Relaxed point defects in ScGaTe3 (Pnma)

Each is one defect in a periodic cell, named by the atoms that it adds and removes. Nearby atoms may have rearranged, and its site needn't be the most stable one. Unless it was free, the lattice is the bulk crystal's, which may come from another functional.

One interstitial H atom (Ga12HSc12Te36, charge +1), loosely relaxed in r2SCAN:
61
Lattice="11.3186 0 0 0 12.4628 0 0 0 13.8615" pbc="T T T"
Te 10.423 3.122 1.328
Te 10.421 7.28 1.339
Te 10.427 11.441 1.329
Te 3.216 3.126 1.52
Te 3.233 7.288 1.498
Te 3.199 11.465 1.48
Sc 1.213 5.221 1.639
Sc 1.202 9.353 1.635
Sc 1.186 1.079 1.748
Te 6.703 1.036 2.336
Te 6.714 5.185 2.336
Te 6.713 9.346 2.318
Ga 8.278 3.099 2.868
Ga 8.283 7.264 2.863
Ga 8.284 11.42 2.856
Ga 2.623 7.281 4.041
Ga 2.615 11.434 4.04
Ga 2.62 3.144 4.066
Te 1.044 1.057 4.626
Te 1.034 5.214 4.573
Te 1.041 9.361 4.565
Sc 6.867 1.025 5.278
Sc 6.866 5.188 5.277
Sc 6.866 9.333 5.257
Te 8.889 3.108 5.402
Te 8.89 7.264 5.399
Te 8.887 11.414 5.395
Te 4.762 11.413 5.545
Te 4.765 3.108 5.572
Te 4.76 7.26 5.562
Te 6.565 9.298 8.245
Te 6.567 1.01 8.269
Te 6.568 5.163 8.266
Te 2.448 0.992 8.439
Te 2.424 5.144 8.4
Te 2.43 9.312 8.404
Sc 4.472 3.091 8.54
Sc 4.447 7.227 8.539
Sc 4.479 11.371 8.518
Te 10.28 7.252 9.289
Te 10.263 11.396 9.289
Te 10.267 3.102 9.353
Ga 8.683 1.013 9.813
Ga 8.679 5.21 9.807
Ga 8.678 9.318 9.787
Ga 3.194 0.946 10.92
Ga 2.978 5.138 10.942
Ga 3.026 9.297 10.936
Te 4.606 3.091 11.51
Te 4.558 7.201 11.49
Te 4.68 11.317 11.479
H 0.445 2.157 11.593
Sc 10.113 7.269 12.235
Sc 10.034 11.313 12.211
Sc 9.916 3.243 12.281
Te 7.978 5.258 12.345
Te 8.033 9.288 12.334
Te 8.111 1.002 12.369
Te 1.029 0.799 12.502
Te 0.86 5.144 12.512
Te 0.905 9.329 12.501

One interstitial H atom (Ga12HSc12Te36, charge -1), relaxed in r2SCAN:
61
Lattice="11.3186 0 0 0 12.4628 0 0 0 13.8615" pbc="T T T"
Te 10.409 3.115 1.334
Te 10.409 11.425 1.33
Te 10.389 7.267 1.375
Te 3.208 3.123 1.529
Te 3.202 7.271 1.533
Te 3.205 11.42 1.527
Sc 1.187 1.039 1.607
Sc 1.181 5.194 1.643
Sc 1.178 9.345 1.638
Te 6.719 1.039 2.248
Te 6.679 5.207 2.372
Te 6.68 9.335 2.372
Ga 8.268 3.133 2.838
Ga 8.269 11.4 2.837
Ga 8.268 7.267 2.92
Ga 2.632 3.109 4.078
Ga 2.608 7.269 4.079
Ga 2.631 11.425 4.077
Te 1.034 1.038 4.556
Te 1.038 5.19 4.589
Te 1.034 9.352 4.586
Sc 6.871 1.032 5.157
Sc 6.811 5.168 5.342
Sc 6.81 9.364 5.346
Te 8.877 3.124 5.362
Te 8.88 11.408 5.359
Te 8.83 7.269 5.468
Te 4.749 3.066 5.627
Te 4.736 7.265 5.614
Te 4.746 11.464 5.627
Te 6.82 1.041 8.063
Te 6.511 5.121 8.322
Te 6.51 9.421 8.324
Te 2.23 1.037 8.39
Te 2.528 5.111 8.478
Te 2.532 9.43 8.472
Sc 4.443 7.268 8.613
Sc 4.536 2.791 8.735
Sc 4.536 11.746 8.732
Te 10.328 3.161 9.284
Te 10.255 7.26 9.304
Te 10.33 11.371 9.289
H 4.699 1.03 9.629
Ga 8.815 1.037 9.762
Ga 8.662 5.184 9.794
Ga 8.669 9.346 9.793
Ga 3.029 1.039 10.904
Ga 3.019 5.198 11.01
Ga 3.017 9.347 11.006
Te 4.522 3.123 11.647
Te 4.587 7.271 11.552
Te 4.525 11.412 11.642
Sc 10.107 3.116 12.219
Sc 10.069 7.262 12.238
Sc 10.106 11.419 12.218
Te 8.072 1.035 12.262
Te 8.062 5.173 12.349
Te 8.066 9.354 12.349
Te 0.87 1.037 12.505
Te 0.867 5.212 12.533
Te 0.862 9.322 12.524

One interstitial H atom (Ga12HSc12Te36, atomic moments summing to 0.6 μB), loosely relaxed in r2SCAN:
61
Lattice="11.3186 0 0 0 12.4628 0 0 0 13.8615" pbc="T T T"
Te 10.415 7.268 1.33
Te 10.408 11.435 1.31
Te 10.399 3.119 1.364
Te 3.205 3.121 1.499
Te 3.215 7.28 1.493
Te 3.203 11.442 1.509
Sc 1.188 5.2 1.621
Sc 1.192 9.349 1.613
Sc 1.17 1.066 1.666
Te 6.694 1.043 2.348
Te 6.701 9.345 2.326
Te 6.693 5.194 2.355
Ga 8.264 3.115 2.902
Ga 8.279 7.263 2.858
Ga 8.275 11.423 2.851
Ga 2.607 3.121 4.044
Ga 2.611 7.273 4.033
Ga 2.608 11.42 4.047
Te 1.034 1.041 4.588
Te 1.033 5.201 4.566
Te 1.023 9.348 4.554
Sc 6.849 1.023 5.29
Sc 6.838 5.186 5.298
Sc 6.849 9.334 5.273
Te 8.859 3.111 5.443
Te 8.87 7.26 5.398
Te 8.875 11.414 5.392
Te 4.745 3.099 5.568
Te 4.739 7.264 5.569
Te 4.751 11.408 5.567
Te 6.551 1.009 8.266
Te 6.551 5.181 8.275
Te 6.563 9.311 8.256
Te 2.444 1.005 8.448
Te 2.425 5.156 8.43
Te 2.43 9.321 8.423
Sc 4.47 3.101 8.54
Sc 4.448 7.24 8.549
Sc 4.467 11.384 8.538
Te 10.238 3.078 9.25
Te 10.277 7.225 9.277
Te 10.253 11.391 9.269
Ga 8.681 1.014 9.797
Ga 8.691 5.154 9.811
Ga 8.696 9.298 9.787
Ga 3.137 0.975 10.951
Ga 3.024 5.154 10.967
Ga 3.014 9.303 10.965
Te 4.624 3.089 11.505
Te 4.59 7.227 11.495
Te 4.645 11.343 11.491
H 0.614 2.483 11.616
Sc 10.105 7.217 12.217
Sc 10.031 11.371 12.196
Te 8.07 1 12.337
Sc 10.178 3.046 12.26
Te 8.106 5.133 12.347
Te 8.061 9.28 12.324
Te 0.978 0.853 12.538
Te 0.91 5.192 12.519
Te 0.876 9.325 12.491
